Relaxed surfaces of ZrTiVMn3 (P63mc)

Miller indices refer to the conventional cell with roughly a = 4.9 Å, c = 8.0 Å. A slab's termination, or an adsorbate's site, needn't be the most stable one. Unless it was free, the lattice is the bulk crystal's, which may come from another functional.

A (10-10) slab (18 Mn, 6 Ti, 6 V and 6 Zr atoms), relaxed in PBEsol:
36
Lattice="4.898 0 0 0 7.8065 0 0 0 26.4047" pbc="T T F"
Zr 0 4.311 7.494
Ti 0 7.378 7.652
Mn 2.449 5.987 7.798
Mn 1.117 1.989 8.326
Mn 3.781 1.989 8.326
V 2.449 0.067 8.874
V 2.449 3.76 8.947
Mn 1.158 5.801 9.65
Mn 3.74 5.801 9.65
Zr 0 0.457 10.395
Ti 0 3.397 10.371
Mn 2.449 1.918 10.53
Mn 0 5.823 11.74
Zr 2.449 4.387 11.77
Ti 2.449 7.279 11.769
Mn 1.257 1.92 12.501
Mn 3.641 1.92 12.501
V 0 3.864 13.201
V 0 7.768 13.204
Mn 1.257 5.823 13.904
Mn 3.641 5.823 13.904
Zr 2.449 0.484 14.635
Ti 2.449 3.376 14.635
Mn 0 1.92 14.665
Mn 2.449 5.822 15.875
Zr 0 4.36 16.01
Ti 0 7.3 16.033
Mn 1.158 1.898 16.755
Mn 3.74 1.898 16.755
V 2.449 3.97 17.531
V 2.449 7.664 17.457
Mn 1.117 5.892 18.078
Mn 3.781 5.892 18.078
Mn 2.449 2.084 18.607
Ti 0 3.475 18.752
Zr 0 0.407 18.911

A (0001) slab (24 Mn, 8 Ti, 8 V and 8 Zr atoms), relaxed in PBEsol with the first 22 atoms held:
48
Lattice="4.898 0 0 0 8.4836 0 0 0 30.6129" pbc="T T F"
Zr 2.449 1.414 11.913
Zr 0 5.656 11.913
Mn 0 1.461 13.362
Mn 1.184 3.511 13.362
Mn 3.714 3.511 13.362
Mn 2.449 5.702 13.362
Mn 1.265 7.753 13.362
Mn 3.633 7.753 13.362
Ti 2.449 1.414 14.832
Ti 0 5.656 14.832
V 0 0 15.306
V 2.449 4.242 15.306
Zr 0 2.828 15.817
Zr 2.449 7.07 15.817
Mn 1.265 0.73 17.265
Mn 3.633 0.73 17.265
Mn 2.449 2.781 17.265
Mn 1.184 4.972 17.265
Mn 3.714 4.972 17.265
Mn 0 7.023 17.265
Ti 0 2.828 18.736
Ti 2.449 7.07 18.736
V 0 8.44 7.846
Zr 0 2.917 8.059
Zr 2.449 6.71 8.065
Mn 1.322 0.732 9.418
Mn 3.576 0.732 9.418
Mn 2.449 2.915 9.412
Mn 0 6.977 9.445
Mn 1.199 4.898 9.468
Mn 3.699 4.898 9.468
Ti 0 2.822 10.899
Ti 2.449 7.072 10.911
V 0 0 11.377
V 2.449 4.233 11.456
V 0 0.006 19.172
V 2.449 4.242 19.238
Zr 2.449 1.417 19.72
Zr 0 5.659 19.709
Mn 1.126 3.503 21.239
Mn 3.772 3.503 21.239
Mn 2.449 5.768 21.208
Mn 1.245 7.82 21.214
Mn 3.653 7.82 21.214
Mn 0 1.309 21.262
Ti 2.449 1.391 22.462
Ti 0 6.017 22.454
V 2.449 4.3 22.801

A (11-22) slab (30 Mn, 10 Ti, 10 V and 10 Zr atoms), relaxed in PBEsol with the first 22 atoms held:
60
Lattice="8.4836 0 0 0 9.2158 0 0 0 24.5908" pbc="T T F"
Mn 5.702 3.644 10.867
Mn 7.023 8.252 10.867
Ti 2.828 0.281 11.649
Ti 1.414 4.889 11.649
V 0 0.683 11.901
Mn 3.511 2.971 11.939
Mn 7.753 3.014 11.87
V 4.242 5.291 11.901
Mn 0.73 7.579 11.939
Mn 4.972 7.622 11.87
Zr 5.656 1.115 12.172
Zr 7.07 5.723 12.172
Mn 1.461 2.342 12.942
Mn 2.781 6.95 12.942
Ti 5.656 3.588 13.723
Ti 7.07 8.196 13.723
Mn 3.511 1.713 13.945
Mn 0.73 6.321 13.945
Mn 7.753 1.67 14.013
V 0 3.989 13.975
Mn 4.972 6.278 14.013
V 4.242 8.597 13.975
Ti 2.948 2.722 7.615
Ti 1.293 7.33 7.615
Mn 5.08 1.217 7.901
V 0.023 3.499 7.866
Zr 5.679 3.808 7.88
Mn 7.646 5.825 7.901
V 4.219 8.107 7.866
Zr 7.046 8.416 7.88
Mn 0.816 0.789 8.023
Mn 3.426 5.397 8.023
Mn 2.764 0.329 8.738
Mn 1.477 4.937 8.738
Ti 7.046 1.612 9.564
Ti 5.679 6.22 9.564
V 4.296 1.966 9.801
Mn 7.741 4.193 9.833
Mn 3.61 4.318 9.814
V 8.43 6.574 9.801
Mn 4.984 8.801 9.833
Mn 0.632 8.925 9.814
Zr 1.438 2.438 10.084
Zr 2.804 7.046 10.084
Zr 2.841 4.4 14.188
Zr 1.401 9.007 14.188
Mn 5.735 1.021 15.087
Mn 6.99 5.629 15.087
Ti 1.434 2.295 15.759
Ti 2.807 6.903 15.759
Mn 7.844 0.407 15.927
Mn 4.881 5.015 15.927
Mn 3.359 0.235 15.987
V 4.216 2.545 15.994
Mn 0.883 4.843 15.987
V 0.026 7.152 15.994
Zr 7.085 3.157 16.379
Zr 5.64 7.765 16.379
Mn 2.938 4.581 16.808
Mn 1.304 9.189 16.808

A (10-11) slab (18 Mn, 6 Ti, 6 V and 6 Zr atoms), relaxed in PBEsol with the first 12 atoms held:
36
Lattice="4.898 0 0 2.449 8.8845 0 0 0 25.5601" pbc="T T F"
Zr 2.449 6.611 11.227
Mn 2.449 3.802 11.257
V 2.449 1.383 11.605
Ti 4.898 5.072 12
Mn 4.898 7.862 11.96
Ti 4.898 0.292 12.621
Mn 1.184 2.756 13.182
Mn 3.714 2.756 13.182
V 2.449 4.813 13.468
Mn 3.714 6.883 13.762
Mn 6.082 6.883 13.762
Zr 2.449 0.482 14.333
Zr 4.898 8.65 7.488
Mn 4.898 6.188 7.694
V 4.898 3.568 8.002
Ti 2.449 7.013 8.299
Mn 4.898 0.857 8.449
Ti 2.449 2.299 8.962
Mn 3.603 4.704 9.378
Mn 6.193 4.704 9.378
V 4.898 6.798 9.692
Mn 1.213 0.017 10.041
Mn 3.685 0.017 10.041
Zr 4.898 2.504 10.603
Zr 4.898 4.539 14.944
Mn 4.898 1.827 15.016
V 2.449 8.295 15.361
Mn 2.449 5.831 15.741
Ti 2.449 3.015 15.842
Ti 4.898 7.188 16.327
Mn 1.33 0.631 16.859
Mn 3.568 0.631 16.859
V 4.898 2.558 17.177
Mn 3.79 5.031 17.3
Mn 6.006 5.031 17.3
Zr 2.449 7.426 18.04

A (11-20) slab (30 Mn, 10 Ti, 10 V and 10 Zr atoms), relaxed in PBEsol with the first 24 atoms held:
60
Lattice="7.8065 0 0 0 8.4836 0 0 0 26.0609" pbc="T T F"
V 3.879 0 11.214
V 7.783 0 11.214
Mn 1.935 1.461 11.214
Zr 4.39 2.828 11.214
Ti 7.309 2.828 11.214
Zr 0.486 5.656 11.214
Ti 3.405 5.656 11.214
Mn 5.838 7.023 11.214
Mn 1.935 3.511 12.398
Mn 5.838 4.972 12.398
Mn 5.838 0.73 12.479
Mn 1.935 7.753 12.479
Zr 0.486 1.414 13.663
Ti 3.405 1.414 13.663
Mn 5.838 2.781 13.663
V 3.879 4.242 13.663
V 7.783 4.242 13.663
Mn 1.935 5.702 13.663
Zr 4.39 7.07 13.663
Ti 7.309 7.07 13.663
Mn 5.838 0.73 14.847
Mn 1.935 7.753 14.847
Mn 1.935 3.511 14.928
Mn 5.838 4.972 14.928
Mn 1.948 3.833 7.742
Mn 5.851 4.651 7.742
Mn 5.697 0.805 7.891
Mn 1.794 7.678 7.891
Zr 0.416 1.464 8.678
Mn 5.795 2.729 8.737
Mn 1.891 5.754 8.737
Zr 4.32 7.02 8.678
Ti 3.388 1.446 8.828
V 3.855 4.211 8.769
V 7.759 4.273 8.769
Ti 7.291 7.038 8.828
Mn 5.83 0.635 9.95
Mn 1.927 7.848 9.95
Mn 1.912 3.504 10.073
Mn 5.816 4.979 10.073
V 0.01 0.01 16.134
Mn 1.941 1.428 16.098
Ti 7.311 2.795 16.118
Zr 4.373 2.855 16.119
Zr 0.469 5.628 16.119
Ti 3.407 5.689 16.118
Mn 5.844 7.056 16.098
V 3.913 8.474 16.134
Mn 1.838 3.42 17.295
Mn 5.741 5.063 17.295
Mn 5.896 0.736 17.441
Mn 1.992 7.747 17.441
Ti 3.442 1.37 18.345
Ti 7.345 7.113 18.345
Mn 5.988 2.916 18.392
Mn 2.085 5.568 18.392
Zr 0.517 1.395 18.589
V 7.447 4.147 18.617
V 3.544 4.337 18.617
Zr 4.42 7.088 18.589

A (10-13) slab (30 Mn, 10 Ti, 10 V and 10 Zr atoms), relaxed in PBEsol with the first 19 atoms held:
60
Lattice="4.898 0 0 2.449 14.929 0 0 0 25.8749" pbc="T T F"
Ti 2.449 11.889 10.947
Mn 2.449 0.682 11.518
V 4.898 4.07 11.721
Mn 2.449 7.464 11.936
Zr 4.898 11.198 12.525
Mn 3.633 13.744 12.663
Mn 6.163 13.744 12.663
Ti 4.898 1.411 12.795
V 2.449 9.726 12.83
Zr 2.449 3.131 12.895
Mn 1.265 5.716 13.009
Mn 3.633 5.716 13.009
Ti 4.898 8.273 13.165
Mn 2.449 11.995 13.736
V 2.449 0.454 13.939
Mn 4.898 3.849 14.154
Zr 2.449 7.583 14.743
Mn 3.714 10.128 14.881
Mn 6.082 10.128 14.881
Mn 2.449 14.377 7.799
Zr 2.449 3.504 8.015
Mn 1.271 5.966 8.397
Mn 3.627 5.966 8.397
Zr 2.449 10.484 8.372
Ti 4.898 8.576 8.495
V 4.898 1.988 8.552
Mn 3.708 12.879 8.693
Mn 6.088 12.879 8.693
Ti 2.449 0.443 8.78
Mn 4.898 4.415 9.234
V 2.449 7.7 9.462
Mn 4.898 11.025 9.622
Zr 2.449 14.82 10.342
Mn 1.27 2.452 10.357
Mn 3.628 2.452 10.357
Ti 2.449 5.045 10.57
Zr 4.898 6.778 10.718
Mn 3.691 9.351 10.734
Mn 6.105 9.351 10.734
V 4.898 13.348 10.674
V 4.898 6.095 15.032
Ti 4.898 12.685 15.035
Zr 2.449 14.411 15.048
Mn 1.189 2.096 15.288
Mn 3.709 2.096 15.288
Ti 2.449 4.615 15.413
Mn 4.898 8.435 16.004
V 2.449 11.763 16.181
Mn 2.449 0.095 16.427
Zr 4.898 4.011 17.042
Mn 1.238 6.503 17.037
Mn 3.66 6.503 17.037
V 2.449 2.46 17.126
Ti 2.449 8.938 17.136
Mn 3.625 13.488 17.314
Mn 6.171 13.488 17.314
Zr 4.898 10.834 17.356
Ti 4.898 0.974 17.459
Mn 2.449 4.992 17.914
V 4.898 7.829 18.223

A (10-12) slab (24 Mn, 8 Ti, 8 V and 8 Zr atoms), relaxed in PBEsol with the first 18 atoms held:
48
Lattice="4.898 0 0 0 11.5287 0 0 0 26.2558" pbc="T T F"
Zr 0 6.177 11.096
Mn 2.449 2.4 11.237
V 2.449 4.791 11.678
V 0 10.556 11.678
Mn 2.449 7.193 12.131
Ti 0 3.43 12.287
Mn 1.265 0.891 12.625
Mn 3.633 0.891 12.625
Zr 2.449 9.861 13.011
Ti 0 8.154 13.244
Mn 1.184 5.58 13.614
Mn 3.714 5.58 13.614
Zr 2.449 3.056 13.969
Mn 0 10.807 14.109
V 0 1.67 14.551
V 2.449 7.434 14.551
Mn 0 4.071 15.003
Ti 2.449 0.309 15.159
Ti 0 2.761 7.667
Mn 1.228 0.339 8.039
Mn 3.67 0.339 8.039
Zr 2.449 9.389 8.137
Mn 0 5.388 8.637
V 2.449 2.087 8.776
V 0 8.014 8.92
Mn 0 10.429 9.213
Ti 2.449 6.533 9.452
Mn 1.261 4.022 9.668
Mn 3.637 4.022 9.668
Zr 0 1.512 10.199
Ti 2.449 11.291 10.392
Mn 1.265 8.701 10.665
Mn 3.633 8.701 10.665
Mn 1.195 9.327 15.539
Mn 3.703 9.327 15.539
Zr 0 6.723 15.815
Ti 2.449 5 16.105
Mn 1.198 2.51 16.527
Mn 3.7 2.51 16.527
Zr 0 11.495 16.919
Mn 2.449 7.601 17.007
V 2.449 9.945 17.319
V 0 4.424 17.449
Mn 2.449 1.086 17.478
Ti 0 8.589 17.901
Mn 1.241 6.137 18.224
Mn 3.657 6.137 18.224
Zr 2.449 3.64 18.684

A (20-21) slab (36 Mn, 12 Ti, 12 V and 12 Zr atoms), relaxed in PBEsol with the first 26 atoms held:
72
Lattice="4.898 0 0 2.449 16.1789 0 0 0 26.8148" pbc="T T F"
Ti 4.898 6.312 11.128
V 2.449 2.632 11.593
Zr 2.449 15.165 12.068
Mn 3.714 8.48 12.426
Mn 6.082 8.48 12.426
Zr 4.898 11.028 12.409
Mn 2.449 0.372 12.493
V 2.449 6.398 12.617
Mn 2.449 12.438 12.744
Ti 4.898 1.803 12.834
Mn 1.184 4.33 12.812
Mn 3.714 4.33 12.812
Ti 4.898 13.845 13.175
V 2.449 10.165 13.64
Zr 4.898 6.52 14.115
Zr 2.449 2.382 14.456
Mn 2.449 7.906 14.54
Mn 3.714 16.013 14.472
Mn 6.082 16.013 14.472
V 2.449 13.932 14.663
Mn 4.898 3.793 14.791
Ti 4.898 9.337 14.88
Mn 3.714 11.864 14.858
Mn 6.082 11.864 14.858
Ti 2.449 5.199 15.221
V 4.898 1.519 15.687
V 4.898 3.467 7.597
Zr 2.449 0.135 7.957
Zr 2.449 12.251 8.265
Mn 4.898 1.675 8.408
V 4.898 7.183 8.438
Mn 3.563 9.675 8.591
Mn 6.233 9.675 8.591
Ti 2.449 2.892 8.834
Mn 1.276 5.344 8.791
Mn 3.622 5.344 8.791
Mn 4.898 13.733 8.796
Ti 2.449 15.066 9.172
V 4.898 11.269 9.501
Zr 2.449 7.579 9.93
Mn 1.188 0.951 10.383
Mn 3.71 0.951 10.383
Zr 4.898 3.501 10.416
Mn 4.898 8.919 10.412
V 4.898 15.035 10.545
Mn 3.606 12.958 10.74
Mn 6.19 12.958 10.74
Mn 2.449 4.893 10.753
Ti 2.449 10.452 10.769
Zr 4.898 14.018 16.145
Mn 1.28 7.417 16.482
Mn 3.618 7.417 16.482
Zr 2.449 9.931 16.463
Mn 2.449 15.484 16.572
V 4.898 5.37 16.684
Ti 2.449 0.656 16.935
Mn 1.239 3.223 16.894
Mn 3.659 3.223 16.894
Mn 4.898 11.349 16.918
Ti 2.449 12.761 17.343
V 4.898 9.036 17.815
Zr 2.449 5.471 18.184
Mn 3.657 14.812 18.421
Mn 6.139 14.812 18.421
Mn 4.898 6.877 18.503
Zr 4.898 1.135 18.608
Mn 2.449 2.645 18.558
Mn 3.518 10.884 18.745
Mn 6.278 10.884 18.745
Ti 2.449 8.34 18.87
V 4.898 13.072 18.927
Ti 4.898 4.026 18.961

A (11-21) slab (30 Mn, 10 Ti, 10 V and 10 Zr atoms), relaxed in PBEsol with the first 24 atoms held:
60
Lattice="8.4836 0 0 4.2418 8.1816 0 0 0 26.2819" pbc="T T F"
Ti 7.07 1.05 11.005
V 4.242 1.502 11.147
Zr 1.414 1.989 11.3
Mn 5.702 3.371 11.733
Mn 4.972 7.474 11.695
Mn 9.214 7.45 11.772
Ti 9.897 4.774 12.173
V 4.242 5.227 12.315
Zr 7.07 5.713 12.468
Mn 3.511 2.993 12.94
Mn 7.753 3.017 12.863
Mn 11.265 7.096 12.902
Ti 2.828 0.317 13.342
V 8.484 0.769 13.484
Zr 5.656 1.256 13.636
Mn 9.214 6.741 14.031
Mn 1.461 2.638 14.07
Mn 4.972 6.717 14.108
Ti 5.656 4.041 14.51
V 8.484 4.493 14.652
Zr 2.828 4.98 14.805
Mn 3.511 2.284 15.2
Mn 7.023 6.362 15.238
Mn 7.753 2.26 15.277
Ti 9.903 5.392 7.723
V 4.369 6.899 7.818
Zr 7.306 7.296 7.87
Mn 7.61 4.645 8.38
Mn 6.933 0.29 8.527
Mn 3.738 4.591 8.547
V 8.443 2.354 8.732
Ti 2.833 1.841 8.815
Zr 5.659 2.7 8.772
Mn 4.956 0.051 9.331
Mn 4.978 8.181 9.316
Mn 9.922 4.013 9.503
Ti 5.696 5.569 9.851
V 8.474 5.923 10.006
Zr 11.307 6.455 10.14
Mn 3.555 3.742 10.496
Mn 7.67 3.667 10.641
Mn 7.038 7.849 10.612
Ti 11.31 7.738 15.702
V 4.286 0.082 15.827
Zr 1.42 0.515 15.897
Mn 5.748 1.871 16.42
Mn 5.02 5.982 16.404
Mn 9.147 6.015 16.461
Ti 9.948 3.339 16.893
V 4.195 3.536 17.037
Zr 7.072 4.119 17.236
Mn 7.933 1.471 17.514
Mn 3.351 1.311 17.56
Mn 11.28 5.697 17.592
Ti 7.074 7.096 17.871
V 4.261 7.702 18.145
Mn 4.75 5.413 18.421
Mn 9.367 5.356 18.4
Zr 9.927 8.124 18.36
Mn 1.469 1.438 18.526

A (21-30) slab (42 Mn, 14 Ti, 14 V and 14 Zr atoms), relaxed in PBEsol:
84
Lattice="7.8065 0 0 0 12.9588 0 0 0 25.6883" pbc="T T F"
Zr 4.431 12.031 7.497
Ti 7.478 12.122 7.665
Mn 5.683 5.944 7.824
V 3.661 9.273 7.979
V 0.005 9.368 8.019
Mn 2.019 10.784 7.96
Mn 1.811 4.093 8.147
Mn 5.764 8.023 8.445
Mn 5.932 1.238 8.471
Zr 0.435 6.509 8.506
Mn 1.994 12.871 8.612
Ti 3.413 6.461 8.697
Zr 4.357 3.667 8.956
Mn 5.834 10.184 9.044
Ti 7.301 3.726 9.161
Mn 1.944 2.275 9.355
Mn 1.905 8.745 9.39
V 0 0.943 9.621
V 3.908 0.887 9.61
Mn 5.858 5.995 9.869
Mn 5.861 12.352 9.922
Mn 1.937 4.661 10.105
Zr 0.499 11.081 10.215
Ti 3.442 11.086 10.156
Mn 5.833 1.905 10.741
Zr 4.371 8.334 10.705
Ti 7.301 8.312 10.68
Mn 1.919 7.002 10.997
Mn 1.946 0.436 11.071
V 3.887 5.54 11.245
V 7.798 5.56 11.249
Mn 5.841 4.118 11.504
Mn 5.839 10.665 11.473
Ti 3.427 2.794 11.709
Zr 0.501 2.795 11.774
Mn 1.933 9.179 11.789
Zr 4.39 0.005 12.289
Ti 7.321 0.005 12.296
Mn 5.839 6.486 12.366
Mn 1.939 5.092 12.632
Mn 1.936 11.599 12.592
V 3.879 10.19 12.842
V 7.782 10.174 12.847
Mn 5.843 2.313 13.056
Mn 5.839 8.765 13.096
Mn 1.936 0.919 13.323
Zr 0.487 7.4 13.399
Ti 3.418 7.4 13.392
Zr 4.404 4.61 13.915
Mn 5.836 11.184 13.9
Ti 7.33 4.612 13.979
Mn 1.937 3.287 14.184
Mn 1.936 9.699 14.215
V 3.895 1.845 14.44
V 7.791 1.866 14.443
Mn 5.85 6.969 14.617
Mn 5.823 0.403 14.691
Mn 1.93 5.5 14.947
Zr 0.468 12.029 14.983
Ti 3.398 12.052 15.008
Zr 4.403 9.283 15.473
Ti 7.346 9.278 15.532
Mn 5.841 2.744 15.584
Mn 1.954 1.41 15.819
Mn 1.958 8.012 15.766
V 0.005 6.518 16.078
V 3.904 6.462 16.067
Mn 5.847 5.13 16.334
Mn 5.808 11.619 16.298
Ti 3.397 3.679 16.527
Mn 1.931 10.18 16.644
Zr 0.454 3.738 16.732
Ti 7.316 0.944 16.992
Mn 5.897 7.493 17.076
Zr 4.339 0.896 17.183
Mn 2.029 6.167 17.218
Mn 1.86 12.341 17.244
Mn 5.714 3.312 17.541
Mn 5.923 9.58 17.728
V 3.908 10.996 17.669
V 7.564 11.091 17.71
Mn 1.78 1.461 17.864
Ti 3.575 8.242 18.023
Zr 0.528 8.333 18.191

A (11-23) slab (36 Mn, 12 Ti, 12 V and 12 Zr atoms), relaxed in PBEsol with the first 29 atoms held:
72
Lattice="8.4836 0 0 4.2418 10.72 0 0 0 25.6709" pbc="T T F"
Zr 9.897 10.56 10.936
Mn 7.753 1.761 11.008
Mn 7.023 7.094 11.037
Mn 3.511 1.706 11.067
Ti 9.897 3.644 11.153
V 4.242 3.989 11.478
Zr 7.07 4.36 11.828
Mn 1.461 0.895 11.929
Mn 4.972 6.282 11.9
Mn 9.214 6.227 11.958
Ti 11.311 8.165 12.045
V 8.484 8.51 12.37
Zr 5.656 8.881 12.72
Mn 3.511 0.083 12.791
Mn 2.781 5.415 12.821
Mn 7.753 0.028 12.85
Ti 5.656 1.965 12.937
V 8.484 2.311 13.262
Zr 2.828 2.682 13.611
Mn 4.972 4.548 13.742
Mn 9.214 4.604 13.683
Mn 9.944 9.936 13.712
Ti 7.07 6.486 13.829
V 4.242 6.831 14.153
Zr 9.897 7.203 14.503
Mn 7.023 3.737 14.604
Mn 7.753 9.069 14.634
Mn 11.995 9.125 14.575
Ti 1.414 0.287 14.72
Mn 3.499 5.346 7.647
V 4.152 7.023 7.769
Ti 9.956 7.103 7.806
Zr 7.052 7.712 8.27
Mn 9.827 4.282 8.541
Ti 7.086 0.814 8.644
Mn 4.895 9.416 8.615
Mn 9.154 9.482 8.661
V 4.296 1.429 8.872
Zr 1.444 1.477 9.072
Mn 11.287 8.812 9.139
Mn 3.325 3.554 9.301
Mn 7.855 3.258 9.376
Ti 5.615 5.177 9.364
V 8.463 5.624 9.657
Mn 5.664 2.546 10.114
Zr 2.811 6.098 10.114
Mn 5.033 7.833 10.122
Mn 9.155 7.963 10.133
Ti 7.074 9.86 10.302
V 4.242 10.196 10.59
V 4.212 0.631 15.089
Zr 7.063 0.949 15.287
Mn 9.175 2.888 15.486
Mn 4.936 3.011 15.47
Mn 5.69 8.313 15.533
Ti 2.783 4.763 15.67
V 8.445 5.167 15.949
Mn 7.774 7.588 16.272
Mn 2.751 2.003 16.417
Zr 5.612 5.683 16.427
Mn 3.429 7.344 16.367
Ti 9.933 9.319 16.518
V 4.223 9.575 16.822
Mn 5.131 1.017 17.146
Mn 0.553 1.202 17.139
Ti 7.025 3.038 17.176
Mn 9.603 6.582 17.152
Zr 7.078 10.109 17.295
V 4.161 3.267 17.527
Mn 3.05 5.794 17.762
Mn 7.134 0.659 17.981
Zr 9.787 3.671 18.009

A (20-23) slab (42 Mn, 14 Ti, 14 V and 14 Zr atoms), relaxed in PBEsol with the first 32 atoms held:
84
Lattice="4.898 0 0 2.449 20.1419 0 0 0 26.3078" pbc="T T F"
Mn 3.633 14.063 11.211
Mn 6.163 14.063 11.211
Mn 2.449 3.948 11.265
V 2.449 6.378 11.361
Mn 2.449 8.819 11.467
Mn 3.714 18.846 11.521
Mn 6.082 18.846 11.521
Zr 2.449 11.586 11.958
V 4.898 0.673 12.183
Ti 4.898 5.118 12.158
Zr 2.449 16.398 12.232
Ti 4.898 9.93 12.432
Mn 1.265 2.653 12.855
Mn 3.633 2.653 12.855
Mn 4.898 12.679 12.909
V 4.898 15.109 13.005
Mn 4.898 17.55 13.111
Mn 1.184 7.435 13.165
Mn 3.714 7.435 13.165
Zr 2.449 0.175 13.602
V 2.449 9.404 13.827
Ti 2.449 13.849 13.802
Zr 2.449 4.987 13.876
Ti 2.449 18.661 14.076
Mn 3.714 11.384 14.499
Mn 6.082 11.384 14.499
Mn 4.898 1.268 14.553
V 4.898 3.698 14.649
Mn 4.898 6.14 14.755
Mn 3.633 16.166 14.809
Mn 6.163 16.166 14.809
Zr 4.898 8.906 15.246
Ti 4.898 4.091 7.752
V 4.898 8.691 7.913
Mn 4.898 6.919 8.061
Mn 3.755 16.61 8.303
Mn 6.041 16.61 8.303
Mn 1.214 1.519 8.44
Mn 3.684 1.519 8.44
Mn 4.898 11.26 8.518
Zr 4.898 14.158 8.634
Zr 4.898 19.141 8.799
V 2.449 3.329 8.888
Ti 2.449 7.677 8.866
Ti 2.449 12.457 9.242
Mn 1.238 5.348 9.499
Mn 3.66 5.348 9.499
Mn 2.449 15.215 9.592
V 2.449 17.831 9.714
Mn 4.898 0.191 9.801
Mn 1.332 10.016 9.78
Mn 3.566 10.016 9.78
Zr 4.898 2.934 10.371
V 4.898 12.051 10.517
Ti 4.898 16.531 10.497
Zr 4.898 7.692 10.603
Ti 2.449 1.2 10.791
Ti 2.449 2.454 15.496
Zr 4.898 13.692 15.497
V 4.898 18.144 15.504
Ti 2.449 7.221 15.72
Mn 1.192 0.017 16.104
Mn 3.706 0.017 16.104
Mn 2.449 9.937 16.208
V 2.449 12.386 16.322
Mn 1.21 4.822 16.493
Mn 3.688 4.822 16.493
Mn 2.449 14.87 16.5
Zr 2.449 17.557 16.896
V 4.898 6.816 17.137
Ti 4.898 11.112 17.077
Zr 4.898 2.378 17.232
Ti 4.898 15.839 17.308
Mn 2.449 3.583 17.677
V 2.449 0.835 17.831
Mn 1.188 8.704 17.752
Mn 3.71 8.704 17.752
Mn 4.898 18.7 17.754
Mn 3.771 13.272 18.004
Mn 6.025 13.272 18.004
Ti 2.449 19.812 18.409
Zr 2.449 6.366 18.494
V 2.449 15.019 18.62
Zr 2.449 10.907 18.765
